Relaxed structures from a DFT study of these cases:
- the reaction MoO2Cl2 → MoO2Cl* + Cl* at a full inhibitor layer of butanethiol (bound by BuSH + OH* → C4H9S* + H2O; 3.3 per nm²), less one molecule per cell, on amorphous HfO2 with 6.7 OH per nm²
- the reaction [C4H9S]* + MoO2Cl2 → Cl* + [C4H9S]MoO2Cl at a full inhibitor layer of butanethiol (bound by BuSH + OH* → C4H9S* + H2O; 3.3 per nm²), less one molecule per cell, on amorphous HfO2 with 6.7 OH per nm²
- MoO2Cl2 adsorbed on a full inhibitor layer of butanethiol (bound by BuSH + OH* → C4H9S* + H2O; 3.3 per nm²), less one molecule per cell, on amorphous HfO2 with 6.7 OH per nm²
- the reaction O-H* + MoO2Cl2 → O-MoO2Cl* + HCl at a full inhibitor layer of butanethiol (bound by BuSH + OH* → C4H9S* + H2O; 3.3 per nm²), less one molecule per cell, on amorphous HfO2 with 6.7 OH per nm²
- the reaction MoO2Cl2 → MoO2Cl* + Cl* at a full inhibitor layer of butanethiol (bound by BuSH + OH* → C4H9S* + H2O; 3.3 per nm²) on amorphous HfO2 with 6.7 OH per nm²
- the reaction [C4H9S]* + MoO2Cl2 → Cl* + [C4H9S]MoO2Cl at a full inhibitor layer of butanethiol (bound by BuSH + OH* → C4H9S* + H2O; 3.3 per nm²) on amorphous HfO2 with 6.7 OH per nm²
- MoO2Cl2 adsorbed on a full inhibitor layer of butanethiol (bound by BuSH + OH* → C4H9S* + H2O; 3.3 per nm²) on amorphous HfO2 with 6.7 OH per nm²
- the reaction O-H* + MoO2Cl2 → O-MoO2Cl* + HCl at a full inhibitor layer of butanethiol (bound by BuSH + OH* → C4H9S* + H2O; 3.3 per nm²) on amorphous HfO2 with 6.7 OH per nm²

They can include metastable forms and reference structures, such as a clean host or a free molecule. Learned potentials proposed many of the starting structures, and made any amorphous part.

A slab (C16Cl2H46Hf28MoO61S4), relaxed in r2SCAN+rVV10 with the first 49 atoms held:
158
Lattice="11.0452 0 0 -0.3012 10.8186 0 0 0 30" pbc="T T F"
H 3.936 6.808 6
O 4.147 7.473 6.655
H 0.503 1.544 7.021
H 2.618 3.776 7.005
O 1.034 0.885 7.479
O 1.971 3.436 7.627
H 6.892 8.544 7.691
O 1.544 9.102 7.87
O 9.528 8.735 8.066
Hf 3.057 7.979 8.209
H 4.377 10.627 8.22
O 2.018 6.307 8.3
O 4.565 9.685 8.312
O 6.901 8.257 8.61
Hf -0.088 9.996 8.559
O 10.165 4.413 8.75
Hf 2.333 1.742 8.914
O 4.261 1.958 8.916
Hf 1.026 4.792 8.981
H 6.879 6.044 8.958
O 9.872 0.572 9.287
O 6.962 5.309 9.578
O 7.571 2.533 9.751
Hf 8.725 8.243 9.782
O 1.72 0.124 9.932
Hf 5.617 9.168 10.042
O 1.548 3.061 10.13
Hf 8.717 4.309 10.109
O 3.958 7.954 10.117
Hf 5.618 2.347 10.356
O 9.403 6.454 10.389
O 10.53 9.066 10.431
O 5.564 0.263 10.567
Hf 8.797 1.012 10.78
O 7.66 9.826 10.836
O 0.983 5.385 10.872
O 5.046 4.194 10.951
O 6.887 7.56 10.973
O 9.74 2.813 11.216
Hf 6.206 5.764 11.69
O 1.466 8.172 11.661
Hf 0.733 10.249 11.7
Hf -0.152 6.857 11.828
Hf 0.517 3.438 11.92
O 7.726 4.499 11.956
O 4.279 2.079 12.061
O 6.846 1.814 12.203
Hf 3.387 7.977 12.179
O 5.192 9.052 12.168
O 9.974 0.188 12.259
O 1.008 1.497 12.36
O 4.189 6.154 12.362
O 10.277 5.042 12.61
O 2.805 10.19 12.592
Hf 5.133 0.313 12.684
Hf 7.377 8.702 12.742
Hf 4.046 3.968 12.811
O 9.403 8.121 12.81
O 2.051 4.101 13.147
O 6.817 6.861 13.4
O 6.674 10.44 13.525
Hf 7.405 3.169 13.586
O 5.797 4.369 13.62
O 0.439 9.908 13.727
O 0.399 6.848 13.913
Hf 10.776 1.07 13.994
O -0.039 3.151 14.216
O 8.847 1.778 14.301
O 3.033 8.085 14.269
O 3.815 2.767 14.553
Hf 10.27 5.132 14.594
O 4.435 0.126 14.655
O 8.275 4.725 14.835
Hf 10.132 8.599 14.754
Hf 2.232 10.085 14.764
O 7.878 8.689 14.93
O 6.47 1.873 14.991
H 4.833 7.089 14.989
O 1.565 1.219 15.08
Hf 1.921 3.341 15.069
Hf 7.884 0.215 15.157
O 3.303 5.247 15.192
Hf 7.482 6.621 15.288
Hf 1.889 6.823 15.398
O 9.583 10.517 15.351
O 9.513 6.823 15.611
O 5.386 6.764 15.719
O 0.83 5.012 15.818
O 0.936 8.595 15.835
Hf 4.694 1.697 15.974
H 6.499 3.54 16.811
Hf 4.41 5.241 16.835
O 3.077 3.198 16.913
O 5.539 3.484 16.872
O 2.959 6.757 17.223
S 3.015 10.624 17.255
S 6.741 0.425 17.41
H 1.258 1.012 17.418
H 8.218 3.988 17.508
H 5.497 9.033 17.576
H 2.579 3.123 17.746
S 6.936 6.043 17.741
H 2.776 7.247 18.048
H 0.48 9.385 18.03
C 1.839 0.435 18.14
H 7.155 9.098 18.201
C 6.188 9.604 18.2
C 8.096 4.738 18.301
H 10.182 0.384 18.361
H 9.067 5.224 18.424
C 0.672 10.172 18.764
H 2.2 1.114 18.915
Cl 0.963 3.853 19.142
H 8.744 2.273 19.238
C 10.394 10.776 19.231
H 9.286 8.912 19.252
H 4.866 2.715 19.387
H 6.655 3.655 19.455
S 4.002 4.939 19.507
C 7.649 4.087 19.598
H 1.199 9.702 19.601
C 5.648 9.751 19.608
H 4.673 10.248 19.561
H 4.885 7.746 19.674
H 3.143 2.721 19.783
O 2.365 7.324 19.782
H 10.891 0.797 19.909
C 9.49 9.76 19.911
C 8.616 3 20.049
C 4.103 3.186 20.012
H 9.597 3.447 20.226
H 8.535 10.207 20.195
H 6.311 10.4 20.19
Mo 1.769 5.808 20.307
C 5.499 8.402 20.299
H 7.551 4.856 20.372
Cl 10.561 6.358 20.404
H 6.479 7.916 20.372
H 9.956 9.356 20.813
H 7.186 1.776 21.128
H 5.011 0.982 21.309
C 8.14 2.281 21.303
C 4.415 3.044 21.492
H 8.86 1.527 21.627
H 3.879 8.992 21.608
H 3.331 1.204 21.746
H 5.41 3.451 21.697
C 4.865 8.525 21.677
C 4.342 1.584 21.931
O 2.13 5.579 21.93
H 7.999 2.982 22.13
H 3.707 3.638 22.077
H 4.736 7.547 22.143
H 5.483 9.137 22.34
C 4.705 1.405 23.397
H 5.728 1.74 23.588
H 4.633 0.359 23.699
H 4.04 1.987 24.039

A slab (C16Cl2H46Hf28MoO61S4), relaxed in r2SCAN+rVV10 with the first 49 atoms held:
158
Lattice="11.0452 0 0 -0.3012 10.8186 0 0 0 30" pbc="T T F"
H 3.936 6.808 6
O 4.147 7.473 6.655
H 0.503 1.544 7.021
H 2.618 3.776 7.005
O 1.034 0.885 7.479
O 1.971 3.436 7.627
H 6.892 8.544 7.691
O 1.544 9.102 7.87
O 9.528 8.735 8.066
Hf 3.057 7.979 8.209
H 4.377 10.627 8.22
O 2.018 6.307 8.3
O 4.565 9.685 8.312
O 6.901 8.257 8.61
Hf -0.088 9.996 8.559
O 10.165 4.413 8.75
Hf 2.333 1.742 8.914
O 4.261 1.958 8.916
Hf 1.026 4.792 8.981
H 6.879 6.044 8.958
O 9.872 0.572 9.287
O 6.962 5.309 9.578
O 7.571 2.533 9.751
Hf 8.725 8.243 9.782
O 1.72 0.124 9.932
Hf 5.617 9.168 10.042
O 1.548 3.061 10.13
Hf 8.717 4.309 10.109
O 3.958 7.954 10.117
Hf 5.618 2.347 10.356
O 9.403 6.454 10.389
O 10.53 9.066 10.431
O 5.564 0.263 10.567
Hf 8.797 1.012 10.78
O 7.66 9.826 10.836
O 0.983 5.385 10.872
O 5.046 4.194 10.951
O 6.887 7.56 10.973
O 9.74 2.813 11.216
Hf 6.206 5.764 11.69
O 1.466 8.172 11.661
Hf 0.733 10.249 11.7
Hf -0.152 6.857 11.828
Hf 0.517 3.438 11.92
O 7.726 4.499 11.956
O 4.279 2.079 12.061
O 6.846 1.814 12.203
Hf 3.387 7.977 12.179
O 5.192 9.052 12.168
O 9.977 0.19 12.256
O 1.012 1.499 12.361
O 4.195 6.157 12.367
O 10.277 5.045 12.614
O 2.806 10.187 12.59
Hf 5.14 0.315 12.682
Hf 7.382 8.699 12.743
Hf 4.043 3.967 12.808
O 9.406 8.126 12.813
O 2.048 4.103 13.147
O 6.836 6.854 13.4
O 6.679 10.439 13.522
Hf 7.408 3.17 13.581
O 5.796 4.368 13.616
O 0.438 9.909 13.728
O 0.395 6.852 13.921
Hf 10.779 1.073 13.994
O -0.04 3.153 14.215
O 8.848 1.78 14.296
O 3.017 8.083 14.27
O 3.808 2.773 14.543
O 4.435 0.139 14.643
Hf 10.268 5.13 14.6
O 8.272 4.719 14.849
Hf 10.132 8.603 14.763
Hf 2.237 10.084 14.755
H 4.837 7.035 14.931
O 7.876 8.686 14.936
O 6.469 1.874 14.979
O 1.564 1.224 15.087
Hf 1.919 3.344 15.072
Hf 7.883 0.219 15.155
O 3.286 5.258 15.195
Hf 7.484 6.616 15.293
O 9.58 10.521 15.346
Hf 1.871 6.833 15.416
O 9.51 6.822 15.615
O 5.38 6.747 15.684
O 0.825 5.011 15.824
O 0.93 8.61 15.85
Hf 4.691 1.707 15.966
H 6.511 3.579 16.642
O 5.564 3.511 16.809
Hf 4.413 5.244 16.824
O 3.102 3.199 16.913
O 2.954 6.75 17.243
S 3.047 10.601 17.225
H 1.044 0.432 17.398
S 6.723 0.454 17.396
H 2.586 3.114 17.738
H 5.485 9.072 17.661
S 6.85 6.098 17.756
H 2.895 7.336 18.02
C 1.822 0.226 18.134
H 9.985 0.232 18.239
H 8.891 4.93 18.24
H 7.163 9.154 18.223
C 6.197 9.661 18.243
H 7.493 3.845 18.33
H 0.987 9.011 18.52
H 9.545 9.305 18.469
C 7.866 4.832 18.607
H 2.015 1.15 18.685
C 9.651 10.261 18.993
Cl 10.85 6.568 19.08
C 1.13 9.935 19.09
Cl 1.061 3.629 19.181
S 4.062 4.937 19.523
H 8.376 2.22 19.61
H 5.186 2.853 19.564
H 4.708 10.285 19.647
H 8.75 10.422 19.589
H 3.432 2.613 19.656
C 5.708 9.838 19.669
O 2.598 7.319 19.82
H 5.116 7.776 19.806
H 1.955 9.753 19.783
C -0.147 10.248 19.867
C 4.265 3.201 20.042
Mo 1.792 5.819 20.025
C 7.817 5.013 20.117
H 6.362 10.541 20.198
H 0.26 0.394 20.377
H 8.165 6.021 20.36
C 5.668 8.505 20.407
H 6.774 4.954 20.45
H 6.688 8.112 20.492
C 8.25 2.539 20.647
H 9.716 4.11 20.559
H -0.264 9.492 20.649
H 2.668 0.943 20.884
H 7.2 2.386 20.915
C 8.672 3.989 20.862
H 8.848 1.866 21.264
H 5.101 1.093 21.549
C 4.351 3.119 21.56
O 1.584 5.605 21.673
H 3.982 8.929 21.687
C 5.023 8.612 21.779
C 2.976 1.014 21.929
H 5.258 3.635 21.889
H 8.631 4.225 21.93
H 3.506 3.662 21.998
C 4.339 1.679 22.073
H 2.982 0.001 22.334
H 5.028 7.649 22.295
H 5.545 9.336 22.411
H 2.209 1.585 22.457
H 4.63 1.687 23.127

A slab (C16H46Hf28O59S4), relaxed in r2SCAN+rVV10 with the first 49 atoms held:
153
Lattice="11.0452 0 0 -0.3012 10.8186 0 0 0 30" pbc="T T F"
H 3.936 6.808 6
O 4.147 7.473 6.655
H 0.503 1.544 7.021
H 2.618 3.776 7.005
O 1.034 0.885 7.479
O 1.971 3.436 7.627
H 6.892 8.544 7.691
O 1.544 9.102 7.87
O 9.528 8.735 8.066
Hf 3.057 7.979 8.209
H 4.377 10.627 8.22
O 2.018 6.307 8.3
O 4.565 9.685 8.312
O 6.901 8.257 8.61
Hf -0.088 9.996 8.559
O 10.165 4.413 8.75
Hf 2.333 1.742 8.914
O 4.261 1.958 8.916
Hf 1.026 4.792 8.981
H 6.879 6.044 8.958
O 9.872 0.572 9.287
O 6.962 5.309 9.578
O 7.571 2.533 9.751
Hf 8.725 8.243 9.782
O 1.72 0.124 9.932
Hf 5.617 9.168 10.042
O 1.548 3.061 10.13
Hf 8.717 4.309 10.109
O 3.958 7.954 10.117
Hf 5.618 2.347 10.356
O 9.403 6.454 10.389
O 10.53 9.066 10.431
O 5.564 0.263 10.567
Hf 8.797 1.012 10.78
O 7.66 9.826 10.836
O 0.983 5.385 10.872
O 5.046 4.194 10.951
O 6.887 7.56 10.973
O 9.74 2.813 11.216
Hf 6.206 5.764 11.69
O 1.466 8.172 11.661
Hf 0.733 10.249 11.7
Hf -0.152 6.857 11.828
Hf 0.517 3.438 11.92
O 7.726 4.499 11.956
O 4.279 2.079 12.061
O 6.846 1.814 12.203
Hf 3.387 7.977 12.179
O 5.192 9.052 12.168
O 9.965 0.187 12.262
O 1.005 1.498 12.358
O 4.174 6.149 12.355
O 10.28 5.031 12.606
O 2.803 10.185 12.595
Hf 5.13 0.316 12.683
Hf 7.374 8.717 12.736
Hf 4.024 3.961 12.8
O 9.394 8.114 12.799
O 2.042 4.133 13.185
O 6.807 6.878 13.398
O 6.657 10.45 13.546
Hf 7.378 3.186 13.598
O 5.773 4.393 13.612
O 0.425 9.894 13.711
O 0.399 6.843 13.906
Hf 10.774 1.069 13.991
O 8.836 1.795 14.289
O -0.03 3.139 14.252
O 3.043 8.059 14.267
O 3.794 2.77 14.535
Hf 10.28 5.125 14.587
O 4.423 0.151 14.651
Hf 10.132 8.608 14.739
Hf 2.225 10.079 14.745
O 8.277 4.75 14.802
O 7.896 8.706 14.914
O 6.456 1.928 15.041
O 1.572 1.158 15.053
Hf 1.928 3.308 15.137
Hf 7.877 0.259 15.16
H 4.88 7.496 15.187
Hf 7.504 6.664 15.266
O 3.307 5.205 15.441
Hf 1.892 6.817 15.414
O 9.574 10.534 15.353
O 9.521 6.831 15.605
O 0.824 5.018 15.843
O 5.473 7.068 15.833
O 0.918 8.59 15.816
Hf 4.629 1.707 15.997
H 6.319 3.586 16.843
O 2.857 2.678 16.933
O 5.355 3.593 16.855
Hf 4.531 5.524 16.93
H 8.242 3.914 17.209
O 3.027 7.079 17.163
S 3.091 10.429 17.23
S 6.775 0.517 17.439
H 1.185 0.501 17.487
H 3.109 7.962 17.56
H 2.918 3.305 17.685
S 7.107 5.999 17.742
H 5.643 9.097 17.673
H 9.312 5.153 17.841
C 8.345 4.665 18
H 0.853 8.84 18.064
C 1.879 0.027 18.184
H 7.288 9.25 18.307
C 6.301 9.717 18.285
H 10.016 10.432 18.648
H 9.504 2.333 18.766
C 0.952 9.616 18.825
H 2.164 0.774 18.928
H 9.718 7.981 18.978
S 3.453 4.945 19.125
H 4.985 3.06 19.191
H 10.422 3.674 19.434
C 8.302 4.015 19.368
C 10.615 9.909 19.405
H 7.371 3.449 19.48
C 9.503 3.091 19.558
H 1.612 9.22 19.607
H 4.816 10.461 19.637
H 4.757 7.952 19.662
C 5.737 9.869 19.686
C 9.892 8.638 19.835
C 4.282 3.502 19.9
H 3.502 2.76 20.097
H 8.302 4.788 20.144
C 5.44 8.512 20.314
H 8.922 8.86 20.286
H 6.441 10.432 20.309
H 10.703 10.594 20.253
H 6.359 7.918 20.358
H 10.48 8.077 20.566
C 9.504 2.411 20.919
H 8.651 1.736 21.023
H 5.757 4.616 20.989
H 10.413 1.826 21.068
H 6.295 2.154 21.113
C 4.991 3.86 21.195
H 9.448 3.146 21.725
C 4.823 8.632 21.699
H 3.885 9.191 21.66
C 5.628 2.633 21.839
H 4.28 4.321 21.888
H 4.849 1.895 22.062
H 4.609 7.65 22.124
H 5.493 9.159 22.384
H 7.188 3.699 22.897
C 6.401 2.971 23.105
H 6.873 2.086 23.537
H 5.743 3.403 23.862

A slab (C16Cl2H46Hf28MoO61S4), relaxed in r2SCAN+rVV10 with the first 49 atoms held:
158
Lattice="11.0452 0 0 -0.3012 10.8186 0 0 0 30" pbc="T T F"
H 3.936 6.808 6
O 4.147 7.473 6.655
H 0.503 1.544 7.021
H 2.618 3.776 7.005
O 1.034 0.885 7.479
O 1.971 3.436 7.627
H 6.892 8.544 7.691
O 1.544 9.102 7.87
O 9.528 8.735 8.066
Hf 3.057 7.979 8.209
H 4.377 10.627 8.22
O 2.018 6.307 8.3
O 4.565 9.685 8.312
O 6.901 8.257 8.61
Hf -0.088 9.996 8.559
O 10.165 4.413 8.75
Hf 2.333 1.742 8.914
O 4.261 1.958 8.916
Hf 1.026 4.792 8.981
H 6.879 6.044 8.958
O 9.872 0.572 9.287
O 6.962 5.309 9.578
O 7.571 2.533 9.751
Hf 8.725 8.243 9.782
O 1.72 0.124 9.932
Hf 5.617 9.168 10.042
O 1.548 3.061 10.13
Hf 8.717 4.309 10.109
O 3.958 7.954 10.117
Hf 5.618 2.347 10.356
O 9.403 6.454 10.389
O 10.53 9.066 10.431
O 5.564 0.263 10.567
Hf 8.797 1.012 10.78
O 7.66 9.826 10.836
O 0.983 5.385 10.872
O 5.046 4.194 10.951
O 6.887 7.56 10.973
O 9.74 2.813 11.216
Hf 6.206 5.764 11.69
O 1.466 8.172 11.661
Hf 0.733 10.249 11.7
Hf -0.152 6.857 11.828
Hf 0.517 3.438 11.92
O 7.726 4.499 11.956
O 4.279 2.079 12.061
O 6.846 1.814 12.203
Hf 3.387 7.977 12.179
O 5.192 9.052 12.168
O 9.973 0.187 12.259
O 1.013 1.492 12.363
O 4.189 6.154 12.351
O 10.273 5.043 12.604
O 2.803 10.184 12.602
Hf 5.131 0.316 12.689
Hf 7.377 8.704 12.739
Hf 4.049 3.979 12.817
O 9.406 8.117 12.815
O 2.053 4.085 13.135
O 6.798 6.87 13.401
O 6.673 10.441 13.518
Hf 7.413 3.171 13.58
O 5.805 4.37 13.625
O 0.438 9.908 13.722
O 0.407 6.842 13.92
Hf 10.779 1.07 13.994
O -0.039 3.146 14.196
O 8.85 1.774 14.302
O 3.05 8.079 14.286
O 3.821 2.754 14.543
Hf 10.264 5.129 14.585
O 4.427 0.115 14.672
O 8.269 4.725 14.831
Hf 10.146 8.593 14.76
Hf 2.222 10.067 14.756
O 7.879 8.697 14.927
O 6.473 1.862 14.978
H 4.808 7.181 15.035
Hf 7.893 0.201 15.149
O 1.563 1.216 15.103
Hf 1.925 3.333 15.055
O 3.328 5.251 15.129
Hf 7.477 6.634 15.283
O 9.589 10.511 15.347
Hf 1.897 6.794 15.419
O 9.505 6.82 15.593
O 0.832 4.987 15.784
O 5.357 6.845 15.767
O 0.966 8.605 15.818
Hf 4.717 1.708 15.96
O 5.575 3.488 16.844
H 6.532 3.56 16.768
Hf 4.44 5.241 16.813
O 3.117 3.215 16.895
O 2.753 6.46 17.331
S 2.999 10.665 17.287
S 6.755 0.425 17.396
H 8.365 4.092 17.444
H -0.275 10.624 17.628
H 2.644 3.178 17.739
S 6.974 6.065 17.709
H 5.473 9.076 17.799
H 1.631 1.481 17.862
H 7.215 9.076 18.079
C 1.934 0.53 18.3
C 8.2 4.814 18.254
C 6.293 9.631 18.26
H 9.14 5.357 18.388
O 0.336 6.901 18.406
H 0.708 9.386 18.367
C 0.425 10.435 18.448
O 1.149 4.305 18.532
H 3.081 9.19 18.671
Mo 1.625 5.897 18.883
H 8.949 2.336 19.18
H 8.814 10.089 19.174
H 2.385 0.727 19.276
H 4.605 2.792 19.368
H 6.822 3.606 19.373
S 4.094 5.141 19.424
C 7.784 4.107 19.531
C 6.067 9.836 19.747
Cl 2.876 8.449 19.787
H 9.784 8.758 19.815
C -0.252 10.667 19.794
H 10.848 0.911 19.91
C 9.544 9.818 19.94
H 5.061 10.242 19.902
H 2.953 3.082 19.954
C 8.822 3.081 19.975
C 3.992 3.411 20.032
H 9.793 3.573 20.102
H 5.604 7.763 20.13
H 6.767 10.591 20.119
H 7.623 4.85 20.319
H 7.271 8.198 20.429
C 6.241 8.549 20.544
H 0.462 10.423 20.589
H 9.07 9.949 20.914
H 7.452 1.88 21.148
Cl 1.325 5.879 21.177
H 5.019 1.22 21.27
C 8.413 2.388 21.267
C 4.471 3.289 21.468
H 5.495 3.669 21.544
H 9.148 1.644 21.576
H 3.392 1.469 21.872
C 4.421 1.841 21.946
C 5.915 8.755 22.017
H 8.308 3.111 22.081
H 3.852 3.922 22.111
H 4.872 9.058 22.143
H 6.544 9.536 22.453
H 6.067 7.84 22.591
C 4.929 1.678 23.371
H 5.965 2.013 23.455
H 4.887 0.636 23.692
H 4.332 2.269 24.069

A slab (C16ClH45Hf28MoO61S4), relaxed in r2SCAN+rVV10 with the first 49 atoms held:
156
Lattice="11.0452 0 0 -0.3012 10.8186 0 0 0 30" pbc="T T F"
H 3.936 6.808 6
O 4.147 7.473 6.655
H 0.503 1.544 7.021
H 2.618 3.776 7.005
O 1.034 0.885 7.479
O 1.971 3.436 7.627
H 6.892 8.544 7.691
O 1.544 9.102 7.87
O 9.528 8.735 8.066
Hf 3.057 7.979 8.209
H 4.377 10.627 8.22
O 2.018 6.307 8.3
O 4.565 9.685 8.312
O 6.901 8.257 8.61
Hf -0.088 9.996 8.559
O 10.165 4.413 8.75
Hf 2.333 1.742 8.914
O 4.261 1.958 8.916
Hf 1.026 4.792 8.981
H 6.879 6.044 8.958
O 9.872 0.572 9.287
O 6.962 5.309 9.578
O 7.571 2.533 9.751
Hf 8.725 8.243 9.782
O 1.72 0.124 9.932
Hf 5.617 9.168 10.042
O 1.548 3.061 10.13
Hf 8.717 4.309 10.109
O 3.958 7.954 10.117
Hf 5.618 2.347 10.356
O 9.403 6.454 10.389
O 10.53 9.066 10.431
O 5.564 0.263 10.567
Hf 8.797 1.012 10.78
O 7.66 9.826 10.836
O 0.983 5.385 10.872
O 5.046 4.194 10.951
O 6.887 7.56 10.973
O 9.74 2.813 11.216
Hf 6.206 5.764 11.69
O 1.466 8.172 11.661
Hf 0.733 10.249 11.7
Hf -0.152 6.857 11.828
Hf 0.517 3.438 11.92
O 7.726 4.499 11.956
O 4.279 2.079 12.061
O 6.846 1.814 12.203
Hf 3.387 7.977 12.179
O 5.192 9.052 12.168
O 9.97 0.185 12.259
O 1.009 1.493 12.356
O 4.187 6.154 12.353
O 10.273 5.045 12.607
O 2.805 10.184 12.599
Hf 5.136 0.316 12.685
Hf 7.376 8.704 12.74
Hf 4.047 3.975 12.814
O 9.405 8.118 12.815
O 2.052 4.095 13.14
O 6.797 6.871 13.404
O 6.678 10.443 13.518
Hf 7.405 3.169 13.585
O 5.8 4.374 13.624
O 0.436 9.908 13.722
O 0.41 6.837 13.922
Hf 10.776 1.069 13.99
O -0.041 3.146 14.197
O 8.848 1.778 14.303
O 3.046 8.074 14.288
O 3.816 2.76 14.544
Hf 10.261 5.126 14.589
O 4.441 0.118 14.658
O 8.266 4.726 14.835
Hf 10.139 8.603 14.758
Hf 2.232 10.078 14.762
O 7.874 8.698 14.93
O 6.471 1.868 14.98
O 1.562 1.215 15.08
Hf 1.922 3.33 15.058
H 4.8 7.182 15.054
Hf 7.885 0.213 15.154
O 3.316 5.252 15.169
Hf 7.475 6.637 15.286
Hf 1.883 6.808 15.41
O 9.586 10.517 15.354
O 9.5 6.822 15.584
O 0.826 4.984 15.804
O 5.353 6.845 15.782
O 0.954 8.609 15.818
Hf 4.696 1.697 15.967
H 6.51 3.55 16.745
O 5.553 3.488 16.839
Hf 4.443 5.24 16.829
O 3.083 3.171 16.906
S 3.025 10.64 17.254
S 6.757 0.447 17.415
H 1.218 0.947 17.449
H 8.346 4.073 17.414
O 2.743 6.498 17.356
H 5.458 9.084 17.583
H 2.61 3.064 17.743
S 6.977 6.052 17.719
H 0.619 9.294 18.035
C 1.843 0.404 18.162
C 8.184 4.774 18.242
O 0.231 6.778 18.201
H 7.104 9.102 18.24
C 6.155 9.64 18.213
H 9.129 5.302 18.396
H 10.193 0.165 18.479
O 1.115 4.267 18.726
Mo 1.565 5.902 18.795
C 0.766 10.074 18.785
H 2.186 1.102 18.932
H 8.93 2.289 19.073
H 9.481 8.602 19.156
H 6.782 3.55 19.31
C 10.452 10.533 19.307
H 4.618 2.764 19.365
S 4.053 5.103 19.413
C 7.748 4.033 19.493
H 4.374 8.058 19.556
H 1.351 9.626 19.597
C 5.586 9.821 19.608
H 4.728 10.5 19.553
H 2.948 3.024 19.915
C 8.766 2.978 19.91
C 9.648 9.384 19.902
C 3.979 3.373 20.013
H 10.888 0.508 20.052
H 9.731 3.454 20.113
H 5.974 7.786 20.208
C 5.14 8.495 20.209
H 7.589 4.751 20.305
H 8.676 9.724 20.266
H 6.334 10.299 20.251
H 10.18 8.923 20.738
H 7.343 1.698 20.919
Cl 1.464 6.603 20.972
C 8.296 2.193 21.127
H 4.941 1.181 21.302
H 9.015 1.424 21.415
C 4.429 3.263 21.461
H 5.456 3.63 21.552
C 4.585 8.653 21.616
H 3.72 9.323 21.623
H 3.312 1.47 21.876
C 4.346 1.824 21.96
H 8.148 2.852 21.987
H 4.266 7.693 22.023
H 3.807 3.914 22.084
H 5.337 9.076 22.288
C 4.832 1.673 23.394
H 5.876 1.983 23.484
H 4.76 0.638 23.731
H 4.243 2.29 24.075
